Relaxed surfaces of Ra3TiTa4O15 (Pc)

Miller indices refer to the conventional cell with roughly a = 4.0 Å, b = 12.7 Å, c = 12.6 Å, beta = 90.1°. A slab's termination, or an adsorbate's site, needn't be the most stable one. Unless it was free, the lattice is the bulk crystal's, which may come from another functional.

A (100) slab (90 O, 18 Ra, 24 Ta and 6 Ti atoms), relaxed in r2SCAN with the first 46 atoms held:
138
Lattice="12.6278 0 0 0 12.7882 0 0 0 26.0113" pbc="T T F"
O 1.563 0.43 12
Ta 9.674 0.464 12.033
O 4.315 1.207 11.979
O 11.452 1.354 11.98
O 8.763 2.3 11.987
O 6.193 3.115 11.974
O 2.267 3.201 11.965
O 12.367 4.246 11.99
O 9.649 5.035 11.986
O 4.099 5.136 11.973
O 6.898 5.859 11.989
O 0.585 6.929 11.989
O 10.412 7.652 11.973
O 3.335 7.753 11.986
O 6.053 8.543 11.99
O 8.581 9.587 11.965
O 12.507 9.673 11.974
O 2.449 10.488 11.987
O 5.138 11.434 11.98
O 10.629 11.582 11.979
Ta 3.36 12.324 12.033
O 7.877 12.358 12
Ta 4.203 3.196 12.109
Ta 7.837 4.128 12.061
Ta 11.46 5.964 12.05
Ta 5.146 6.824 12.05
Ta 1.523 8.66 12.061
Ta 10.517 9.592 12.109
Ti 0.728 2.123 12.156
Ti 7.042 10.665 12.156
O 0.591 2.204 13.92
O 6.905 10.584 13.92
O 9.602 0.546 13.991
Ra 6.443 0.959 14.044
O 4.24 3.167 13.992
Ra 10.655 3.197 14.027
O 7.926 4.134 13.987
Ra 1.909 5.241 14.046
O 11.464 5.953 13.991
O 5.15 6.835 13.991
Ra 8.223 7.548 14.046
O 1.612 8.654 13.987
Ra 4.341 9.591 14.027
O 10.554 9.621 13.992
Ra 0.129 11.829 14.044
O 3.288 12.243 13.991
O 4.191 5.025 7.622
O 10.505 7.763 7.622
O 4.219 1.183 7.68
O 2.277 3.077 7.732
O 8.59 9.711 7.732
O 10.533 11.605 7.68
O 8.809 2.32 7.846
O 6.185 3.133 7.753
O 12.499 9.656 7.753
O 2.495 10.468 7.846
O 1.628 0.39 7.853
O 11.477 1.375 7.864
O 12.28 4.386 7.905
O 9.563 5.108 7.889
O 6.804 5.749 7.855
O 0.49 7.039 7.855
O 3.249 7.68 7.889
O 5.966 8.403 7.905
O 5.163 11.413 7.864
O 7.942 12.398 7.853
Ta 9.716 0.547 8.064
Ti 0.763 2.018 8.104
Ta 4.213 3.136 8.052
Ta 7.845 4.119 8.105
Ta 11.401 6.01 8.09
Ta 5.087 6.778 8.09
Ta 1.531 8.669 8.105
Ta 10.526 9.652 8.052
Ti 7.077 10.77 8.104
Ta 3.402 12.241 8.064
O 0.644 2.173 9.83
O 6.958 10.616 9.83
O 9.67 0.534 9.899
Ra 6.447 0.955 9.944
O 4.224 3.155 9.869
O 7.887 4.07 9.921
Ra 1.887 5.167 9.857
O 11.38 6.039 9.922
O 5.066 6.75 9.922
Ra 8.201 7.622 9.857
O 1.573 8.718 9.921
O 10.538 9.633 9.869
Ra 0.133 11.834 9.944
O 3.356 12.254 9.899
Ra 10.707 3.215 9.973
Ra 4.393 9.573 9.973
O 8.727 2.276 15.919
O 2.413 10.512 15.919
O 6.185 3.113 15.968
O 2.263 3.204 15.976
O 12.402 4.216 15.953
O 6.088 8.572 15.953
O 8.577 9.584 15.976
O 12.499 9.675 15.968
O 1.497 0.423 16.11
O 4.349 1.175 16.068
O 11.414 1.457 16.097
O 9.689 4.945 16.102
O 4.093 5.176 16.073
O 6.959 5.893 16.102
O 0.645 6.896 16.102
O 10.407 7.612 16.073
O 3.375 7.843 16.102
O 5.1 11.331 16.097
O 10.663 11.613 16.068
O 7.811 12.365 16.11
Ta 9.635 0.481 16.195
Ti 0.657 2.158 16.247
Ta 4.204 3.186 16.204
Ta 7.86 4.127 16.177
Ta 11.482 5.938 16.221
Ta 5.168 6.85 16.221
Ta 1.546 8.661 16.177
Ta 10.518 9.603 16.204
Ti 6.97 10.63 16.247
Ta 3.321 12.307 16.195
O 9.478 0.712 18.018
Ra 6.596 1.303 18.014
O 0.57 2.451 17.976
O 4.227 3.167 18.018
O 7.924 3.848 17.999
Ra 1.837 4.961 18.003
O 11.593 5.748 18.044
O 5.279 7.04 18.044
Ra 8.151 7.827 18.003
O 1.61 8.94 17.999
O 10.541 9.621 18.018
O 6.884 10.338 17.976
Ra 0.282 11.485 18.014
O 3.165 12.076 18.018
Ra 10.596 3.182 18.262
Ra 4.282 9.606 18.262

A (010) slab (30 O, 6 Ra, 8 Ta and 2 Ti atoms), relaxed in r2SCAN with the first 18 atoms held:
46
Lattice="4.0048 0 0 -0.0113 12.6278 0 0 0 29.7789" pbc="T T F"
O 1.944 2.451 12.589
O 3.874 6.908 12.685
Ti 2.109 7.044 12.766
O 1.935 5.139 13.536
O 1.929 10.631 13.683
Ra 4.004 0.133 13.93
O 3.947 3.292 14.344
Ta 1.99 3.362 14.425
O 1.953 7.879 14.459
O 1.958 1.565 15.32
O 3.942 9.606 15.435
Ta 1.984 9.676 15.354
Ra 3.998 6.447 15.849
O 1.935 4.317 16.096
O 1.929 11.453 16.243
Ti 2.115 0.73 17.013
O 3.879 0.594 17.094
O 1.938 8.765 17.189
O 1.942 6.787 8.059
O 3.949 4.969 8.85
Ta 1.957 5.233 8.971
Ra 3.955 8.329 9.513
O 1.936 10.207 9.682
O 1.926 3.192 9.78
O 1.958 5.949 10.67
O 3.935 1.548 10.78
Ta 2.01 1.638 10.906
Ta 1.97 10.476 11.493
O 1.894 12.481 11.574
Ra 3.975 4.379 11.69
O 1.893 8.509 11.685
O 3.92 10.524 11.661
O 1.898 2.195 18.094
O 3.925 4.21 18.117
Ra 3.97 10.693 18.089
O 1.9 6.167 18.205
Ta 1.976 4.162 18.286
Ta 2.005 7.952 18.873
O 3.93 7.862 18.998
O 1.952 12.263 19.109
O 1.921 9.506 19.998
O 1.942 3.893 20.097
Ra 3.961 2.015 20.266
Ta 1.951 11.547 20.808
O 3.943 11.283 20.929
O 1.948 0.473 21.72

A (001) slab (30 O, 6 Ra, 8 Ta and 2 Ti atoms), relaxed in r2SCAN with the first 18 atoms held:
46
Lattice="4.0048 0 0 0 12.7882 0 0 0 28.4079" pbc="T T F"
O 1.935 5.136 12.179
Ta 2.07 3.196 12.283
O 3.953 3.167 12.322
O 1.941 1.207 12.396
Ra 3.988 9.591 12.423
Ta 2.011 6.824 13.227
O 3.951 6.835 13.233
O 1.94 11.434 13.218
O 1.95 8.543 14.134
O 1.934 3.115 14.274
Ra 4.004 0.959 14.525
O 1.948 5.859 14.979
O 3.879 10.584 14.987
Ti 2.115 10.665 15.123
Ta 2.019 4.128 15.918
O 3.945 4.134 16.008
O 1.958 12.358 15.958
Ra 4.004 7.548 16.306
O 1.959 9.669 7.968
O 3.78 2.126 8.309
Ra 3.959 11.322 8.531
O 1.964 6.798 8.801
Ti 2.071 2.048 8.899
Ta 1.963 8.514 9.429
O 1.949 0.416 9.566
O 3.962 8.67 9.689
O 1.964 3.239 10.232
Ra 3.978 5.608 10.205
O 1.951 10.579 10.53
O 1.957 7.738 11.435
O 3.951 12.297 11.357
Ta 1.976 12.271 11.502
O 1.953 9.456 16.663
O 1.938 2.441 16.872
O 1.937 5.348 17.59
O 3.951 0.699 17.652
Ta 1.954 0.617 17.915
O 3.964 9.753 18.435
Ta 2.09 9.869 18.51
O 1.942 11.697 18.871
O 3.943 6.43 19.004
Ra 3.96 3.336 19.203
Ta 1.955 6.329 19.257
O 1.955 1.617 19.434
O 1.932 8.271 19.552
O 1.946 5.035 20.485

A (110) slab (90 O, 18 Ra, 24 Ta and 6 Ti atoms), relaxed in r2SCAN with the first 57 atoms held:
138
Lattice="12.6278 0 0 0.0036 13.4006 0 0 0 28.8031" pbc="T T F"
Ta 1.527 8.858 12.167
O 4.244 3.038 12.368
Ra 10.658 3.056 12.41
O 8.585 9.77 12.352
O 12.511 9.85 12.387
Ta 10.52 9.733 12.491
O 2.453 10.624 12.642
O 7.929 3.962 12.652
Ti 7.046 10.742 12.857
O 5.141 11.529 12.918
Ra 1.913 5.001 13.04
O 10.632 11.67 12.962
O 11.468 5.698 13.199
Ta 3.364 12.362 13.235
O 7.881 12.404 13.214
O 5.154 6.539 13.463
O 1.567 13.225 13.471
Ta 9.678 13.248 13.513
O 4.315 0.572 13.683
O 11.452 0.712 13.728
Ra 8.227 7.202 13.729
O 8.763 1.613 14.017
O 1.616 8.276 14.003
Ti 0.728 1.394 14.126
O 6.193 2.395 14.248
O 2.267 2.48 14.266
Ra 4.344 9.159 14.321
O 10.558 9.197 14.297
Ta 4.203 2.432 14.401
O 6.908 10.137 14.516
Ta 7.837 3.335 14.634
O 12.367 3.469 14.602
O 9.649 4.223 14.834
O 4.099 4.324 14.852
Ra 0.133 11.289 15.007
O 6.898 5.009 15.083
O 3.292 11.699 15.079
Ta 11.46 5.091 15.173
Ta 5.146 5.912 15.43
O 0.585 6.03 15.403
O 9.606 12.741 15.405
O 10.412 6.725 15.604
O 3.335 6.818 15.646
Ra 6.447 13.119 15.58
O 0.591 0.944 15.834
O 6.053 7.57 15.886
Ta 1.523 7.661 15.989
O 4.24 1.841 16.19
Ra 10.655 1.859 16.232
O 8.581 8.573 16.174
O 12.507 8.653 16.208
Ta 10.517 8.536 16.313
O 7.926 2.766 16.474
O 2.449 9.427 16.464
Ti 7.042 9.545 16.679
O 5.138 10.332 16.74
O 10.629 10.473 16.784
O 10.924 10.444 7.571
O 8.082 11.031 8.277
Ta 9.952 11.322 8.714
O 2.547 12.333 8.651
O 10.568 13.138 8.774
O 5.209 12.857 9.069
Ti 6.939 12.237 9.219
O 8.001 0.292 9.409
Ta 3.367 0.277 9.538
O 4.283 2.053 9.534
O 1.645 1.23 9.758
Ta 9.773 1.215 9.834
O 5.387 7.924 9.77
O 11.494 2.009 9.947
Ra 3.996 10.205 9.934
Ra 7.978 8.582 9.973
O 8.829 2.886 10.085
O 6.234 3.747 10.343
O 2.304 3.761 10.401
O 1.584 9.556 10.409
O 10.367 10.575 10.384
Ti 0.746 2.68 10.451
Ta 4.215 3.657 10.635
Ra 0.416 11.977 10.579
O 6.869 11.37 10.733
O 12.315 4.671 10.769
Ta 7.873 4.556 10.916
O 4.269 5.533 10.896
O 9.636 5.484 10.863
O 7.03 6.234 11.19
O 3.389 12.966 11.257
Ta 11.508 6.229 11.43
Ta 5.12 7.237 11.474
O 9.648 0.583 11.561
O 0.506 7.203 11.606
O 10.473 7.982 11.589
Ra 6.415 0.995 11.727
O 3.396 8.045 11.851
O 0.629 2.318 12.143
O 6.154 8.795 12.161
Ra 1.76 3.646 16.839
O 11.413 4.585 17.008
O 7.839 11.236 17.033
Ta 3.385 11.092 17.091
O 1.532 12.016 17.333
O 5.15 5.321 17.361
Ta 9.655 12.029 17.377
Ra 8.744 5.586 17.641
O 4.41 12.723 17.568
O 11.407 12.955 17.638
O 8.69 0.421 17.689
Ti 0.648 0.161 17.942
O 1.234 7.1 17.854
O 10.95 7.736 18.041
O 2.242 1.239 18.1
O 6.113 1.371 18.133
Ta 4.17 1.082 18.268
O 12.419 2.18 18.371
O 6.813 9.073 18.352
Ra 4.4 7.947 18.451
Ta 7.906 1.955 18.587
O 9.711 2.87 18.796
O 3.226 10.383 18.822
Ra 0.431 10.08 18.912
O 3.891 3.121 18.951
Ta 5.288 4.37 18.96
Ta 12.282 6.544 18.994
O 7.074 3.788 19.111
O 0.526 4.753 19.221
O 9.442 11.681 19.203
Ta 11.508 3.603 19.302
Ra 6.613 11.885 19.376
O 10.728 5.439 19.523
O 0.536 13.181 19.695
O 4.144 0.596 20.02
O 4.942 5.681 20.113
O 7.956 1.073 20.18
O 0.045 7.632 20.334
Ra 10.57 0.361 20.379
Ra 1.832 1.99 20.637
O 11.742 2.838 20.935

A (001) slab (90 O, 18 Ra, 24 Ta and 6 Ti atoms), relaxed in r2SCAN with the first 54 atoms held:
138
Lattice="12.0145 0 0 4.0048 12.7882 0 0 0 28.4079" pbc="T T F"
O 6.075 7.652 12.179
O 10.08 7.652 12.179
O 14.085 7.652 12.179
O 4.056 9.621 12.322
Ta 5.939 9.592 12.283
O 8.061 9.621 12.322
Ta 9.944 9.592 12.283
O 12.066 9.621 12.322
Ta 13.949 9.592 12.283
Ra 4.022 3.197 12.423
Ra 8.027 3.197 12.423
Ra 12.032 3.197 12.423
O 6.069 11.582 12.396
O 10.074 11.582 12.396
O 14.079 11.582 12.396
O 2.065 1.354 13.218
O 6.07 1.354 13.218
O 10.074 1.354 13.218
Ta 1.994 5.964 13.227
O 4.059 5.953 13.233
Ta 5.999 5.964 13.227
O 8.063 5.953 13.233
Ta 10.004 5.964 13.227
O 12.068 5.953 13.233
O 2.055 4.246 14.134
O 6.06 4.246 14.134
O 10.065 4.246 14.134
O 6.076 9.673 14.274
O 10.081 9.673 14.274
O 14.086 9.673 14.274
Ra 4.006 11.829 14.525
Ra 8.011 11.829 14.525
Ra 12.016 11.829 14.525
O 4.13 2.204 14.987
O 8.135 2.204 14.987
O 12.14 2.204 14.987
O 6.062 6.929 14.979
O 10.067 6.929 14.979
O 14.071 6.929 14.979
Ti 1.89 2.123 15.123
Ti 5.895 2.123 15.123
Ti 9.899 2.123 15.123
Ta 5.99 8.66 15.918
Ta 9.995 8.66 15.918
Ta 14 8.66 15.918
O 2.047 0.43 15.958
O 6.051 0.43 15.958
O 10.056 0.43 15.958
O 4.065 8.654 16.008
O 8.07 8.654 16.008
O 12.074 8.654 16.008
Ra 4.006 5.241 16.306
Ra 8.01 5.241 16.306
Ra 12.015 5.241 16.306
O 13.065 10.672 7.841
O 6.072 3.101 7.959
O 10.045 3.12 7.972
O 2.041 3.153 7.957
O 4.267 10.667 8.26
O 7.845 10.654 8.262
Ra 8.1 1.41 8.518
Ra 4.024 1.536 8.503
Ra 12.06 1.498 8.503
O 2.046 6 8.811
O 6.044 5.974 8.786
O 10.053 5.992 8.816
Ti 9.523 10.714 8.903
Ti 5.953 10.759 8.94
Ti 14.38 10.765 8.906
Ta 2.04 4.286 9.437
Ta 6.054 4.262 9.414
Ta 10.051 4.27 9.438
O 9.941 12.302 9.455
O 6.037 12.397 9.592
O 14.195 12.455 9.614
O 4.053 4.104 9.678
O 8.051 4.125 9.695
O 12.058 4.123 9.69
Ra 4.028 7.191 10.213
Ra 12.071 7.206 10.178
O 6.043 9.544 10.248
O 9.903 9.542 10.163
Ra 8.019 7.095 10.256
O 14.126 9.53 10.275
O 2.066 2.216 10.528
O 6.056 2.185 10.509
O 10.054 2.241 10.554
O 8.041 0.469 11.312
O 4.07 0.48 11.358
O 12.081 0.52 11.409
O 2.056 5.049 11.434
O 6.057 5.049 11.432
O 10.047 5.058 11.439
Ta 2.017 0.524 11.506
Ta 6.031 0.531 11.519
Ta 10.044 0.504 11.471
O 2.053 3.333 16.665
O 6.056 3.327 16.661
O 10.062 3.337 16.666
O 6.074 10.346 16.874
O 14.082 10.345 16.879
O 10.078 10.352 16.863
O 6.072 7.438 17.588
O 10.077 7.446 17.59
O 14.082 7.435 17.589
O 4.061 12.091 17.656
O 8.066 12.091 17.654
O 12.069 12.091 17.654
Ta 6.052 12.171 17.915
Ta 10.057 12.171 17.915
Ta 14.062 12.172 17.914
O 4.047 3.028 18.44
O 8.05 3.029 18.44
O 12.056 3.029 18.442
Ta 1.916 2.918 18.51
Ta 5.922 2.917 18.509
Ta 9.926 2.92 18.51
O 2.066 1.09 18.871
O 6.069 1.089 18.872
O 10.073 1.092 18.869
O 4.066 6.36 19.008
O 8.071 6.362 19.005
O 12.074 6.361 19.006
Ra 4.046 9.455 19.205
Ra 8.05 9.452 19.208
Ra 12.06 9.453 19.206
Ta 2.048 6.459 19.257
Ta 6.052 6.46 19.256
Ta 10.058 6.461 19.256
O 6.054 11.171 19.436
O 10.059 11.166 19.432
O 14.063 11.175 19.437
O 2.073 4.518 19.55
O 6.078 4.518 19.546
O 10.081 4.52 19.55
O 6.064 7.754 20.484
O 10.067 7.753 20.486
O 14.072 7.755 20.484
